Relaxed structures: ZnS0.5Te0.5/In0.625Al0.375P on GaAs0.71P0.29(110)

Each layer is strained to the substrate's lattice, and an alloy is one quasirandom cell.

Bulk In0.625Al0.375P, strained in its (110) plane (In0.625Al0.375P), relaxed in r2SCAN+rVV10:
{"group": "Pm", "cell": {"a": 8.229, "b": 7.903, "c": 11.176, "beta": 90.0}, "sites": [["Al", "1a", 0.3717, 0, 0.4933], ["Al", "1b", 0.3711, 0.5, 0.0037], ["Al", "1b", 0.372, 0.5, 0.4936], ["Al", "1b", 0.8786, 0.5, 0.4942], ["Al", "2c", 0.1289, 0.2543, 0.254], ["In", "1a", 0.3709, 0, 0.0031], ["In", "1a", 0.8789, 0, 0.0032], ["In", "1a", 0.8802, 0, 0.4924], ["In", "1b", 0.879, 0.5, 0.0027], ["In", "2c", 0.1291, 0.2549, 0.7422], ["In", "2c", 0.6203, 0.2547, 0.7439], ["In", "2c", 0.6205, 0.255, 0.2518], ["P", "1a", 0.1246, 0, 0.8718], ["P", "1a", 0.1399, 0, 0.367], ["P", "1a", 0.6121, 0, 0.3821], ["P", "1a", 0.625, 0, 0.8773], ["P", "1b", 0.1255, 0.5, 0.3775], ["P", "1b", 0.139, 0.5, 0.8823], ["P", "1b", 0.6115, 0.5, 0.8876], ["P", "1b", 0.6254, 0.5, 0.3926], ["P", "2c", 0.3617, 0.2637, 0.1295], ["P", "2c", 0.3739, 0.2501, 0.6081], ["P", "2c", 0.8755, 0.2635, 0.6183], ["P", "2c", 0.8875, 0.2502, 0.14]]}

A superlattice of the two layers (12 Al, 20 In, 32 P, 16 S, 16 Te and 32 Zn atoms), relaxed in r2SCAN:
128
Lattice="7.9026 0 0 0 11.176 0 0 0 32.9788" pbc="T T T"
Zn 3.952 5.534 0.776
Zn 0.006 5.581 0.778
Zn 3.785 11.172 0.803
S 1.944 9.72 0.871
S 1.956 4.247 1.05
S 5.951 4.247 0.997
Te 5.95 9.749 0.973
Zn 0.153 0.12 1.054
Zn 6.086 2.819 2.846
Zn 1.974 8.541 2.887
Te 3.911 1.425 2.993
S 0.066 1.464 3.014
Te 3.896 6.855 3.012
Zn 1.848 2.979 3.063
Te 0.055 6.853 3.081
Zn 5.923 8.37 3.145
Zn 0.026 0.389 5.129
Zn 3.759 5.384 5.125
S 1.903 4.029 5.206
Te 5.969 4.049 5.158
Te 1.931 9.837 5.156
Te 5.98 9.877 5.213
Zn 3.934 0.235 5.335
Zn 0.163 5.563 5.341
Zn 1.954 2.801 7.239
Te 3.919 6.869 7.229
Zn 6.122 8.219 7.204
S 0.049 1.455 7.257
S 3.902 1.491 7.278
S 0.078 6.855 7.273
Zn 1.825 8.396 7.346
Zn 5.947 2.657 7.353
Zn 3.783 0.028 9.085
Zn 0.02 5.426 9.131
Zn 0.133 0.192 9.249
S 1.935 4.081 9.221
S 5.992 4.081 9.194
Te 5.96 9.821 9.233
S 1.909 9.855 9.17
Zn 3.964 5.262 9.255
Zn 6.093 2.802 11.128
Zn 1.972 8.584 11.106
S 0.067 1.467 11.246
Te 3.915 1.436 11.287
Zn 1.84 2.965 11.314
Te 0.054 6.872 11.305
Te 3.888 6.86 11.303
Zn 5.919 8.408 11.384
Zn 0.01 0.37 13.344
S 1.893 4.053 13.44
Te 5.968 4.071 13.403
Zn 3.761 5.39 13.428
Te 1.925 9.824 13.402
Te 5.978 9.854 13.505
Zn 3.936 0.203 13.594
Zn 0.147 5.59 13.586
S 0.022 1.502 15.434
S 3.919 1.483 15.516
Zn 1.972 2.847 15.495
S 0.036 6.929 15.499
Te 3.94 6.903 15.534
Zn 5.918 2.738 15.635
Zn 1.826 8.41 15.601
Zn 6.103 8.354 15.619
P 2.063 4.109 17.457
P 5.834 4.108 17.506
P 1.944 9.707 17.493
P 5.954 9.703 17.483
In 0.002 0.061 17.558
In 0.001 5.506 17.632
In 3.945 11.163 17.585
Al 3.945 5.443 17.704
P 3.953 6.789 19.644
In 2.011 8.383 19.639
In 5.887 8.396 19.637
P 7.896 1.403 19.673
In 2.01 2.867 19.657
In 5.887 2.878 19.702
P 7.896 6.917 19.718
P 3.952 1.274 19.777
P 1.977 4.402 21.68
P 5.923 4.408 21.715
Al 0.001 5.686 21.714
Al 3.948 5.686 21.737
In 0 11.115 21.728
Al 3.948 11.127 21.733
P 2.088 9.71 21.803
P 5.812 9.714 21.799
P 3.947 1.324 23.628
P 0.001 7.079 23.632
P 0.002 1.43 23.746
In 2.008 2.891 23.69
In 5.892 2.883 23.714
Al 2.006 8.344 23.733
Al 5.894 8.338 23.718
P 3.948 6.968 23.761
P 1.973 9.623 25.716
P 5.929 9.633 25.683
P 2.081 4.258 25.794
P 5.82 4.261 25.807
Al 3.949 5.646 25.768
In 0.001 5.668 25.763
In 0.002 11.161 25.793
In 3.948 11.158 25.768
P 3.956 6.798 27.83
P 7.898 1.373 27.901
In 2.012 2.855 27.897
In 5.89 2.872 27.917
In 2.011 8.364 27.91
In 5.89 8.38 27.866
P 3.955 1.258 27.97
P 7.896 6.909 27.961
P 1.979 4.387 29.917
Al 0.008 5.671 29.942
Al 3.947 5.673 29.903
P 5.927 4.381 29.96
P 2.08 9.74 30.039
P 5.823 9.741 29.993
In 0.004 11.161 30.017
Al 3.946 11.154 29.96
Al 5.917 8.237 31.806
P 3.925 1.306 31.889
In 5.917 2.795 31.917
In 1.989 2.861 31.901
P 0.025 7.002 31.891
P 3.928 6.963 31.893
Al 1.987 8.34 31.937
P 0.031 1.38 32.106
